Relaxed structures: amorphous SiO2/HfO2 with an oxide layer of 75% Sc and 25% W

Each slab has the added oxide between SiO2 below and HfO2 above. Learned potentials melted, quenched and relaxed it. DFT then relaxed only its middle, for up to 12 steps.

A slab (Hf24O111Sc6Si24W2), relaxed in r2SCAN:
167
Lattice="10.5 0 0 0 10.5 0 0 0 29" pbc="T T F"
O 4.412 6.795 5.133
O 7.144 5.593 5.234
O 6.762 8.245 5.272
O 9.366 8.758 5.281
O 7.743 0.365 5.466
O 1.712 7.989 5.463
Si 6.051 6.814 5.647
O 9.973 4.476 5.715
O 1.966 5.513 5.668
Si 2.872 6.86 5.853
Si 7.913 9.271 5.861
O 7.751 3.126 6.011
Si 8.308 4.665 6.037
O 5.55 1.588 6.142
Si 0.274 8.526 6.1
Si 7.18 1.645 6.341
Si 0.908 4.649 6.574
O 0.64 10.018 6.592
O 3.124 0.401 6.693
O 1.903 3.441 7.097
Si 4.538 0.977 7.26
O 5.881 6.712 7.259
O 10.245 7.582 7.3
O 8.402 5.485 7.434
O 3.268 7.054 7.431
O 7.734 9.245 7.51
Si 1.796 0.036 7.563
O 4.245 4.676 7.635
O 7.498 1.3 7.919
O 0.429 5.288 8.007
Si 4.544 6.226 8.017
Si 3.195 3.532 8.109
Si 9.655 6.299 8.085
O 5.365 10.351 8.11
O 4.045 2.17 8.218
O 1.057 1.199 8.457
Si 6.973 10.341 8.468
O 2.264 9.379 8.608
O 2.815 4.063 9.607
O 4.4 6.304 9.627
O 9.394 6.745 9.596
Si 0.389 1.13 9.929
O 9.584 0.151 9.976
O 7.175 9.842 9.976
Si 2.137 9.35 10.265
O 10.456 2.563 10.443
Si 3.783 5.041 10.495
O 1.095 8.131 10.579
O 1.531 0.287 10.771
O 5.099 4.191 10.889
Si 10.182 7.373 10.886
Si 8.502 9.927 10.926
O 3.513 9.213 11.172
O 9.139 8.519 11.447
Sc 9.745 4.028 11.508
O 7.787 4.428 11.52
O 2.919 5.581 11.744
O 10.469 6.041 11.788
Si 6.287 4.117 11.981
O 7.965 0.334 12.156
O 6.224 2.521 12.411
Si 4.437 9.193 12.519
O 1.2 3.747 12.558
O 5.339 7.841 12.558
O 5.427 0.004 12.746
Si 6.688 1.043 12.871
O 9.366 2.713 13.079
O 5.773 5.2 13.146
W 1.667 5.503 13.22
O 1.729 7.325 13.347
O 0.675 0.17 13.507
Sc 0.774 2.098 13.615
Si 6.006 6.762 13.588
O 7.567 7.033 13.783
O 3.488 9.152 13.874
Hf 1.346 9.076 14.301
O 7.343 1.44 14.364
Si 8.414 2.697 14.387
O 2.892 5.005 14.444
O 0.218 5.305 14.376
Sc 8.836 5.936 14.76
O 2.528 1.908 14.945
O 7.955 4.132 14.87
O 10.23 8.025 14.885
O 5.212 6.999 15.062
O 9.664 2.19 15.428
O 4.783 0.245 15.639
Sc 4.065 8.68 15.796
O 4.686 3.241 15.922
Sc 4.138 5.406 15.952
W 3.863 1.703 16.102
O 2.201 9.697 16.113
O 2.942 7.045 16.42
Sc 9.271 8.502 16.41
O 8.148 6.757 16.57
O 10.184 10.396 16.654
Si 9.552 1.352 16.777
O 8.145 1.337 17.572
O 2.625 1.734 17.619
O 2.918 4.848 17.729
O 5.464 5.571 17.729
O 5.38 8.735 17.841
O 5.211 1.371 17.913
O 0.034 2.028 17.922
O 0.146 8.227 17.889
Hf 6.773 7.061 18.018
O 7.956 8.926 18.023
Hf 1.521 10.203 18.011
O 0.354 5.123 18.061
Hf 1.807 6.729 18.068
Hf 6.695 0.021 18.384
Hf 1.556 3.457 18.378
O 2.566 8.595 18.38
Hf 4.415 5.046 19.431
O 8.263 6.747 19.38
O 8.346 3.552 19.47
O 2.969 0.072 19.57
Hf 4.167 1.699 19.59
Hf 9.218 1.821 19.604
Hf 9.498 5.169 19.59
O 3.109 6.652 19.625
Hf 4.146 8.609 19.587
Hf 9.46 8.611 19.552
O 2.989 3.37 19.741
O 0.213 10.301 19.721
O 8.106 0.138 19.862
O 0.35 3.379 20.038
O 5.487 3.4 20.041
O 0.268 6.95 20.048
O 5.605 6.991 19.951
O 5.498 10.347 20.029
O 9.665 1.662 21.645
O 9.664 5.16 21.645
O 9.663 8.661 21.645
O 4.411 1.663 21.669
O 4.41 5.162 21.668
O 4.41 8.662 21.669
O 1.693 1.655 21.854
O 6.938 1.664 21.853
O 1.692 5.157 21.852
O 6.937 5.162 21.853
O 1.693 8.657 21.855
O 6.935 8.663 21.855
Hf 0.578 3.406 22.13
Hf 0.578 6.907 22.13
Hf 0.578 10.406 22.133
Hf 5.823 3.412 22.151
Hf 5.823 6.911 22.151
Hf 5.823 10.413 22.15
Hf 8.415 1.661 23.233
Hf 3.157 5.156 23.25
Hf 8.415 5.16 23.233
Hf 8.414 8.661 23.233
Hf 3.158 1.656 23.252
Hf 3.158 8.656 23.252
O 4.454 3.41 23.626
O 9.709 3.408 23.601
O 4.454 6.908 23.625
O 9.707 6.911 23.6
O 4.453 10.41 23.625
O 9.706 10.411 23.601
O 2.01 3.406 23.668
O 7.269 3.413 23.669
O 2.01 6.906 23.668
O 7.268 6.911 23.667
O 2.01 10.406 23.673
O 7.267 10.414 23.668

A slab (Hf24O111Sc6Si24W2), relaxed in r2SCAN:
167
Lattice="10.5 0 0 0 10.5 0 0 0 29" pbc="T T F"
O 4.008 6.889 5.247
O 0.987 2.714 5.385
O 1.86 5.415 5.374
O 1.375 8.033 5.431
O 0.278 0.039 5.578
O 5.607 4.732 5.617
O 6.736 7.254 5.632
Si 2.464 6.873 5.844
O 9.162 8.438 5.785
Si 5.41 6.345 5.941
O 5.872 1.86 5.968
Si 0.933 4.253 6.007
O 9.908 4.815 6.112
Si 0.179 8.973 6.084
Si 1.073 1.298 6.237
O 6.916 9.828 6.231
Si 6.163 3.413 6.435
Si 7.649 8.38 6.423
O 2.594 0.757 6.458
O 7.766 3.491 6.453
Si 6.219 0.589 6.965
Si 8.824 4.387 7.253
O 1.383 4.031 7.536
O 5.21 6.527 7.54
O 2.664 7.051 7.464
O 4.829 0.07 7.661
O 0.377 8.959 7.683
O 0.527 1.597 7.767
Si 3.307 0.58 7.913
O 5.564 3.476 7.935
O 8.032 5.595 7.933
O 7.77 8.082 8.033
O 7.292 1.156 8.077
Si 3.836 6.4 8.391
O 3.392 2.081 8.536
Si 0.557 3.048 8.515
O 9.531 3.603 8.493
O 3.46 4.846 8.514
Si 4.21 3.451 8.799
O 2.446 10.055 8.875
Si 8.026 6.814 8.999
Si 1.079 9.206 9.117
Si 7.556 1.714 9.553
O 4.134 7.027 9.83
O 1.374 7.782 9.795
O 6.755 6.52 9.923
O 9.321 7.083 9.917
O 1.145 2.956 10.015
O 8.98 1.297 10.081
O 7.161 3.169 10.167
O 5.795 8.988 10.202
O 0.081 9.879 10.217
O 4.589 3.308 10.378
O 0.666 5.4 10.421
Si 5.555 7.397 10.539
O 6.289 1.042 10.598
Si 0.277 6.941 10.66
Si 9.406 0.065 11.061
Si 5.881 2.708 11.097
Si 0.993 4.056 11.223
O 8.02 9.741 11.331
Si 6.401 9.961 11.335
O 2.392 4.273 12.044
O 5.587 7.186 12.105
O 10.318 3.636 12.228
O 0.368 7.363 12.202
O 9.861 0.653 12.478
O 5.808 2.724 12.655
O 5.567 9.929 12.683
O 3.184 6.733 13.033
Si 2.748 5.21 13.315
Sc 4.715 8.217 13.463
Hf 10.032 2.238 13.584
O 1.576 2.244 13.924
Hf 1.249 7.58 14.018
Sc 4.789 2.753 14.347
O 1.486 5.51 14.326
O 2.875 8.852 14.34
O 3.799 4.481 14.37
O 8.465 2.675 14.744
O 10.229 8.658 14.681
O 6.108 7.975 15.098
O 3.539 1.464 15.347
O 10.428 1.218 15.363
W 1.783 1.758 15.681
O 6.123 2.786 15.739
O 7.598 0.35 15.914
Si 7.562 1.986 15.889
Sc 9.586 9.899 15.914
Sc 2.874 5.399 16.162
O 1.618 7.263 16.196
O 1.518 3.506 16.258
Sc 2.937 8.866 16.316
O 1.584 10.464 16.414
O 4.143 7.059 16.62
W 5.938 7.579 16.814
O 6.67 6.025 17.136
O 7.67 2.202 17.538
O 4.34 4.634 17.563
O 4.713 9.244 17.569
O 7.155 8.757 17.677
O 10.021 9.055 17.802
O 2.243 1.862 17.918
O 5.067 1.8 18.025
Sc 6.019 3.635 17.953
O 2.065 5.396 17.997
O 10.109 5.404 18.021
Hf 6.218 0.161 18.098
O 10.274 1.877 18.082
O 2.111 8.87 18.217
Hf 0.965 3.651 18.345
Hf 0.963 7.104 18.256
Hf 1.085 0.172 18.506
O 7.649 3.844 19.342
O 7.761 0.227 19.367
Hf 8.795 2.062 19.392
Hf 3.673 5.364 19.42
Hf 8.751 8.841 19.444
Hf 3.658 1.949 19.473
Hf 8.772 5.492 19.524
Hf 3.7 8.769 19.532
O 7.751 7.142 19.598
O 2.427 3.624 19.737
O 2.427 7.045 19.719
O 2.585 0.193 19.826
O 4.918 7.115 19.792
O 4.997 3.667 19.899
O 10.244 7.289 19.892
O 5.128 10.468 19.86
O 10.219 0.075 19.973
O 10.168 3.635 19.951
O 3.852 1.884 21.576
O 9.103 1.887 21.565
O 3.852 5.383 21.577
O 9.106 5.389 21.562
O 3.849 8.891 21.577
O 9.102 8.898 21.562
O 1.134 1.888 21.768
O 6.38 1.885 21.77
O 1.135 5.386 21.764
O 6.38 5.388 21.763
O 1.132 8.89 21.77
O 6.378 8.888 21.764
Hf 0.018 0.14 22.05
Hf 0.02 3.636 22.047
Hf 0.021 7.137 22.046
Hf 5.264 0.137 22.06
Hf 5.267 3.636 22.057
Hf 5.266 7.137 22.057
Hf 7.857 5.388 23.147
Hf 7.855 8.889 23.149
Hf 2.604 1.885 23.162
Hf 7.858 1.886 23.153
Hf 2.603 5.383 23.16
Hf 2.602 8.887 23.163
O 3.9 0.136 23.538
O 9.152 0.14 23.525
O 3.9 3.633 23.533
O 9.151 3.639 23.518
O 3.901 7.136 23.533
O 9.153 7.14 23.515
O 1.456 0.138 23.584
O 6.71 0.135 23.582
O 1.456 3.637 23.584
O 6.711 3.641 23.578
O 1.459 7.135 23.578
O 6.712 7.139 23.577

A slab (Hf24O111Sc6Si24W2), relaxed in r2SCAN:
167
Lattice="10.5 0 0 0 10.5 0 0 0 29" pbc="T T F"
O 7.545 0.778 5.068
O 10.329 0.141 5.184
O 1.851 8.677 5.296
O 4.796 1.503 5.412
O 2.401 5.958 5.514
O 2.276 0.732 5.562
O 6.737 3.185 5.58
Si 8.825 0.057 5.797
Si 6.364 1.635 5.825
O 4.416 7.71 5.797
O 8.548 8.969 5.792
Si 2.773 7.508 5.95
Si 1.202 10.078 5.89
O 6.147 5.694 5.992
O 2.776 3.269 6.072
Si 3.366 1.736 6.179
O 0.393 4.509 6.528
Si 2.027 4.667 6.482
Si 6.69 4.343 6.693
O 9.346 6.672 6.733
Si 5.548 6.995 6.754
Si 8.456 7.984 7.058
O 8.212 4.478 7.236
O 8.913 0.657 7.329
Si 9.656 5.201 7.344
O 6.854 7.806 7.266
O 6.475 1.238 7.408
O 2.497 7.604 7.549
O 0.888 9.844 7.48
O 3.584 1.217 7.695
O 5.593 3.934 7.835
O 2.55 5.073 7.97
O 4.798 6.534 8.114
Si 7.773 1.135 8.391
O 9.142 8.653 8.362
Si 3.217 6.475 8.46
Si 0.05 9.358 8.782
O 10.115 5.268 8.891
O 7.647 2.6 9.108
Si 3.964 1.375 9.268
Si 6.2 3.412 9.26
O 7.42 0.056 9.54
O 0.695 8.072 9.639
O 4.885 2.615 9.705
O 4.749 0.077 9.889
O 2.572 1.74 10.012
O 2.995 6.851 10.007
O 10.462 10.473 9.951
O 6.487 4.629 10.254
O 0.548 3.436 10.399
Si 10.294 4.874 10.419
Si 6.224 0.059 10.666
Si 1.707 7.49 10.812
Si 1.641 2.492 11.08
O 0.814 5.953 11.126
O 8.924 4.728 11.234
O 2.088 9.305 11.23
Si 0.697 10.231 11.406
O 6.325 1.476 11.46
Si 7.344 4.88 11.614
O 6.374 9.345 11.69
O 0.981 1.264 11.897
O 7.033 6.327 12.181
O 2.347 3.361 12.286
O 2.255 7.274 12.437
O 10.409 9.6 12.635
O 6.915 3.724 12.688
Si 6.246 2.251 12.867
Sc 1.852 5.324 12.979
Sc 7.178 8.051 13.004
Sc 3.31 8.978 12.959
O 4.748 2.308 13.483
O 5.1 7.791 13.493
O 2.733 0.174 13.723
O 10.473 5.204 13.725
O 7.187 1.341 13.811
O 3.849 5.439 13.854
O 8.851 7.478 13.917
Hf 2.835 2.14 14.015
Sc 0.334 10.481 14.407
O 0.792 1.931 14.574
Si 9.803 6.443 14.619
O 2.031 4.147 14.834
W 4.431 6.762 14.813
O 3.157 8.087 14.998
O 9.096 0.203 15.223
Si 7.988 1.329 15.197
Sc 10.47 3.617 15.167
O 6.707 8.871 15.27
O 8.605 2.835 15.414
O 0.572 7.116 15.363
O 9.079 5.481 15.744
O 5.776 6.194 15.898
O 3.261 2.237 16.145
O 5.99 3.492 16.132
O 1.356 9.897 16.085
O 6.86 1.004 16.351
Hf 7.686 4.372 16.591
O 4.69 0.029 16.716
Hf 2.563 4.147 16.717
O 3.241 6.166 16.673
Hf 1.708 8.057 16.699
W 6.229 9.526 16.806
Hf 5.211 2.038 17.153
O 0.783 3.63 17.296
Sc 2.397 0.525 17.445
O 5.452 8.123 17.709
O 8.712 3.432 17.997
O 4.18 4.058 18.009
Hf 5.045 6.012 17.98
O 2.957 9.139 17.996
O 7.534 9.789 18.053
O 0.421 8.167 18.218
O 6.847 5.181 18.3
O 0.712 0.9 18.72
O 3.656 1.554 18.701
O 6.301 1.965 18.924
Hf 10.389 2.964 19.268
O 4.079 6.758 19.477
Hf 0.35 9.559 19.546
Hf 7.42 3.613 19.708
Hf 3.941 8.687 19.724
Hf 7.398 0.31 19.79
Hf 3.759 3.135 19.848
O 8.73 1.835 19.9
O 1.894 3.733 19.928
O 5.574 9.809 20.21
O 5.491 4.181 20.315
O 9.218 4.349 20.278
O 2.173 9.502 20.347
O 9.01 9.705 20.275
O 0.311 3.036 21.92
O 3.812 3.035 21.917
O 7.314 3.037 21.915
O 0.304 8.287 21.913
O 3.813 8.286 21.913
O 7.323 8.287 21.913
O 0.311 0.314 22.107
O 3.812 0.311 22.108
O 7.314 0.314 22.104
O 0.309 5.562 22.109
O 3.81 5.561 22.109
O 7.311 5.563 22.104
Hf 2.058 4.446 22.402
Hf 5.562 4.447 22.399
Hf 9.059 4.445 22.4
Hf 2.059 9.7 22.396
Hf 5.565 9.698 22.394
Hf 9.062 9.695 22.398
Hf 0.311 1.78 23.502
Hf 3.812 1.783 23.499
Hf 7.314 1.781 23.498
Hf 0.308 7.034 23.497
Hf 3.811 7.033 23.496
Hf 7.313 7.033 23.495
O 2.061 0.634 23.923
O 5.563 0.634 23.922
O 9.062 0.63 23.925
O 2.062 3.076 23.875
O 5.563 3.075 23.87
O 9.057 3.073 23.874
O 2.06 5.887 23.924
O 5.562 5.885 23.923
O 9.059 5.881 23.925
O 2.058 8.326 23.864
O 5.564 8.326 23.864
O 9.062 8.325 23.875

A slab (Hf24O111Sc6Si24W2), relaxed in r2SCAN:
167
Lattice="10.5 0 0 0 10.5 0 0 0 29" pbc="T T F"
O 6.318 6.711 5.139
O 3.939 5.173 5.162
O 8.316 8.392 5.317
O 1.421 1.264 5.393
O 9.181 1.003 5.459
O 1.202 4.577 5.457
O 3.978 0.631 5.594
O 5.67 9.144 5.626
O 0.269 9.429 5.594
O 8.992 4.563 5.655
O 10.44 6.802 5.665
O 6.534 1.057 5.818
Si 5.37 5.598 5.831
Si 6.825 8.054 5.9
Si 0.126 0.5 5.976
O 6.305 4.277 5.987
Si 2.709 4.539 6.05
Si 9.786 8.22 6.024
Si 10.389 5.257 6.138
Si 5.329 0.082 6.268
Si 2.78 1.459 6.262
O 3.137 3.019 6.347
Si 7.97 1.132 6.54
Si 7.769 4.099 6.645
O 8.038 2.604 7.176
O 4.993 6.322 7.231
O 2.613 5.385 7.434
O 7.034 8.044 7.529
O 0.086 0.824 7.589
O 9.595 8.329 7.639
O 8.042 10.459 7.652
O 2.591 0.856 7.763
O 10.423 5.112 7.772
O 5.168 0.045 7.891
O 7.86 4.992 7.995
Si 8.206 8.943 8.218
Si 3.793 6.082 8.274
Si 1.27 0.757 8.69
Si 9.235 4.966 8.864
O 3.309 7.445 8.971
O 4.369 5.063 9.373
Si 5.072 0.306 9.538
O 0.956 2.029 9.618
O 9.345 3.56 9.65
O 1.395 9.992 9.667
O 8.245 9.079 9.816
O 4.336 1.71 10.035
O 9.205 6.056 10.029
O 4.399 9.463 10.218
O 6.527 0.439 10.255
O 9.065 1.099 10.425
Si 10.079 2.358 10.405
Si 3.652 8.026 10.449
O 6.675 5.892 10.544
Si 5.142 5.462 10.73
Si 7.987 10.426 10.71
Si 8.102 6.025 11.246
O 4.449 6.852 11.265
O 2.293 8.257 11.307
Si 1.534 9.699 11.263
Si 4.175 2.699 11.37
O 2.66 3.319 11.483
O 5.115 4.054 11.524
O 0.071 2.728 11.905
O 0.051 9.644 11.867
O 8.548 7.289 12.095
O 2.366 0.207 12.171
O 8.095 10.068 12.312
O 8.333 4.83 12.378
Si 1.39 3.488 12.502
O 4.657 1.851 12.661
O 0.932 4.973 12.943
Sc 9.963 6.388 13.139
Si 9.494 9.683 13.076
Sc 3.588 0.614 13.586
O 1.918 2.63 13.824
O 9.903 8.31 13.907
Sc 7.753 4.403 14.243
O 4.851 9.543 14.325
O 9.658 0.146 14.393
O 6.047 5.563 14.784
O 8.898 5.867 14.77
O 7.474 8.895 15.177
O 9.245 3.378 15.315
O 6.54 1.218 15.409
W 6.118 9.951 15.497
O 3.674 1.084 15.642
O 4.303 3.698 15.595
Hf 2.379 2.843 15.682
O 0.56 6.867 15.849
Sc 9.623 1.465 15.916
Hf 9.685 8.686 15.903
Hf 10.123 5.073 16.172
O 3.622 6.417 16.192
O 1.065 1.454 16.341
W 5.133 5.42 16.302
O 1.415 4.346 16.437
O 6.787 3.852 16.6
O 1.038 9.136 16.705
Hf 5.255 2.303 16.79
O 8.863 10.284 16.957
Hf 2.024 7.335 17.155
O 8.822 7.497 17.219
Sc 2.288 0.117 17.255
O 5.652 9.896 17.255
O 5.992 6.541 17.493
O 3.525 1.946 17.861
O 9.21 2.12 17.945
O 4.703 4.324 17.884
O 3.294 8.808 17.948
O 9.296 4.974 17.998
O 6.547 1.864 18.387
Hf 7.783 3.506 18.382
Sc 7.736 0.083 18.532
O 1.359 6.314 18.681
Hf 7.778 6.983 18.717
O 1.406 0.736 19.058
O 6.82 8.714 19.2
Hf 4.748 8.935 19.349
O 6.924 5.099 19.402
Hf 10.278 1.775 19.635
Hf 2.904 1.972 19.703
O 1.237 3.331 19.698
Hf 0.085 5.171 19.689
Hf 4.968 5.236 19.659
O 4.237 7.079 19.992
O 3.947 0.122 20.079
O 8.982 0.282 20.055
O 9.132 3.531 20.128
O 9.212 6.735 20.078
O 3.945 3.623 20.217
O 5.239 1.8 21.795
O 10.488 1.799 21.793
O 5.239 5.305 21.794
O 10.489 5.309 21.791
O 5.24 8.806 21.794
O 10.491 8.806 21.792
O 2.712 1.809 21.988
O 7.961 1.81 21.988
O 2.712 5.309 21.989
O 7.96 5.309 21.987
O 2.712 8.808 21.987
O 7.963 8.807 21.988
Hf 3.827 0.059 22.277
Hf 9.077 0.059 22.276
Hf 3.826 3.559 22.281
Hf 9.075 3.56 22.277
Hf 3.827 7.06 22.278
Hf 9.077 7.059 22.275
Hf 1.241 1.806 23.377
Hf 6.492 1.806 23.379
Hf 1.24 5.308 23.377
Hf 6.492 5.308 23.379
Hf 1.241 8.807 23.377
Hf 6.493 8.807 23.378
O 10.448 0.058 23.749
O 10.449 3.56 23.747
O 10.448 7.06 23.749
O 2.389 0.058 23.801
O 5.199 0.059 23.75
O 7.64 0.058 23.801
O 2.389 3.558 23.805
O 5.198 3.558 23.752
O 7.639 3.56 23.804
O 2.389 7.058 23.802
O 5.198 7.062 23.75
O 7.64 7.056 23.803

A slab (Hf24O111Sc6Si24W2), relaxed in r2SCAN:
167
Lattice="10.5 0 0 0 10.5 0 0 0 29" pbc="T T F"
O 1.486 5.811 5.064
O 2.027 2.975 5.32
O 1.448 0.438 5.358
O 0.643 8.482 5.42
O 9.312 0.175 5.739
O 3.98 1.221 5.735
O 10.128 4.132 5.817
Si 1.259 4.335 5.777
O 6.756 0.891 5.901
Si 1.515 7.2 5.973
O 5.111 9.277 5.981
Si 0.287 9.986 5.98
Si 2.407 1.551 6.054
O 3.102 7.544 6.187
Si 5.26 0.381 6.306
Si 8.188 0.898 6.713
Si 4.492 8.036 6.865
O 8.543 2.497 7.04
O 7.865 5.227 6.994
Si 9.067 4.085 7.072
O 5.612 6.841 7.06
O 1.867 4.511 7.28
O 0.76 6.857 7.379
O 0.387 9.993 7.603
O 2.063 1.444 7.684
O 5.217 0.581 7.906
Si 6.961 6.324 7.859
O 8.077 10.421 8.058
Si 0.943 5.465 8.2
O 10.018 4.666 8.323
O 7.754 7.709 8.292
O 4.125 8.691 8.322
Si 0.948 0.635 8.604
Si 7.718 9.153 8.979
Si 4.861 9.972 9.015
O 6.389 5.734 9.246
O 10.228 1.216 9.535
O 6.263 9.374 9.611
O 1.448 5.771 9.71
O 1.761 10.266 9.713
O 8.945 9.227 10.029
O 8.188 4.074 10.127
O 4.183 0.187 10.265
Si 7 5.026 10.545
Si 9.422 0.163 10.596
Si 2.724 0.187 10.954
O 8.227 1.061 11.122
O 5.796 4.242 11.307
Si 1.417 5.673 11.318
Sc 8.933 2.834 11.42
O 2.28 1.584 11.555
O 7.644 6.14 11.664
O 10.328 5.504 11.805
O 2.445 4.559 11.869
O 10.382 10.252 11.852
O 1.972 6.999 12.122
O 2.829 9.515 12.1
Si 9.088 6.336 12.445
O 9.345 7.914 12.444
O 4.821 6.773 12.594
Si 6.038 3.536 12.747
O 5.364 2.06 12.895
O 7.648 3.388 12.905
Sc 1.688 2.736 13.001
O 10.204 2.658 12.953
Si 2.26 8.359 13.027
Si 10.013 9.254 13.062
Hf 3.487 5.714 13.542
Sc 6.422 6.981 13.558
O 5.25 4.491 13.845
O 0.896 8.832 13.763
O 8.62 6.01 13.985
O 1.663 4.514 14.107
O 6.681 8.877 14.137
O 9.093 9.912 14.184
O 3.13 1.769 14.254
O 3.071 7.741 14.285
O 7.179 1.139 14.548
W 4.836 1.481 14.622
Sc 8.866 2.556 14.554
Si 7.583 10.086 14.75
O 4.803 10.335 15.267
O 10.346 1.582 15.495
O 7.54 4.117 15.494
O 10.06 4.301 15.471
Si 8.711 5.237 15.488
O 5.809 6.662 15.466
O 3.436 5.425 15.596
O 5.202 2.635 15.915
W 1.478 4.716 15.952
O 1.137 6.503 16.078
Hf 5.378 4.725 16.223
Sc 5.681 8.575 16.237
O 2.393 3.19 16.316
Sc 2.217 8.125 16.305
O 7.463 9.78 16.347
O 1.417 10.017 16.425
Si 0.382 0.745 16.72
O 8.694 6.287 16.654
O 4.018 8.707 17.431
O 9.586 0.52 17.745
O 0.987 4.498 17.841
O 6.485 5.14 17.84
O 4.143 4.399 17.917
O 1.283 1.423 17.952
O 6.567 8.135 18.071
O 1.714 8.227 18.236
O 3.832 1.302 18.256
Hf 2.657 3.031 18.403
Hf 8.053 9.786 18.366
Hf 7.829 6.538 18.477
O 9.207 8.159 18.513
Hf 2.617 10.103 18.478
O 6.405 10.383 19.272
O 6.365 2.993 19.559
Hf 5.315 4.721 19.605
Hf 5.052 8.035 19.628
Hf 10.383 1.325 19.691
Hf 5.27 1.428 19.717
Hf 0.134 4.661 19.75
Hf 0.362 8.098 19.692
O 1.294 2.942 19.938
O 9.046 6.002 19.948
O 1.166 10.084 19.86
O 9.251 2.957 20.049
O 3.925 6.504 20.01
O 6.422 6.51 20.003
O 3.873 3.099 20.137
O 1.113 6.343 20.058
O 3.881 9.787 20.065
O 9.019 10.221 20.133
O 5.018 1.209 21.765
O 10.265 1.218 21.753
O 5.022 4.711 21.763
O 10.267 4.715 21.757
O 5.022 8.203 21.768
O 10.269 8.212 21.758
O 2.491 1.204 21.949
O 7.737 1.219 21.957
O 2.491 4.703 21.951
O 7.74 4.721 21.962
O 2.495 8.202 21.956
O 7.74 8.215 21.96
Hf 3.608 2.955 22.242
Hf 8.853 2.968 22.242
Hf 3.61 6.452 22.246
Hf 8.855 6.467 22.246
Hf 3.608 9.955 22.247
Hf 8.852 9.967 22.24
Hf 1.018 1.206 23.337
Hf 1.019 4.704 23.34
Hf 1.02 8.204 23.341
Hf 6.269 1.213 23.351
Hf 6.269 4.714 23.352
Hf 6.271 8.211 23.355
O 4.975 2.963 23.72
O 10.225 2.963 23.713
O 4.972 6.455 23.728
O 10.223 6.462 23.719
O 4.972 9.961 23.726
O 10.222 9.967 23.711
O 2.167 2.952 23.764
O 7.418 2.965 23.773
O 2.164 6.451 23.765
O 7.417 6.467 23.778
O 2.163 9.954 23.764
O 7.415 9.965 23.77
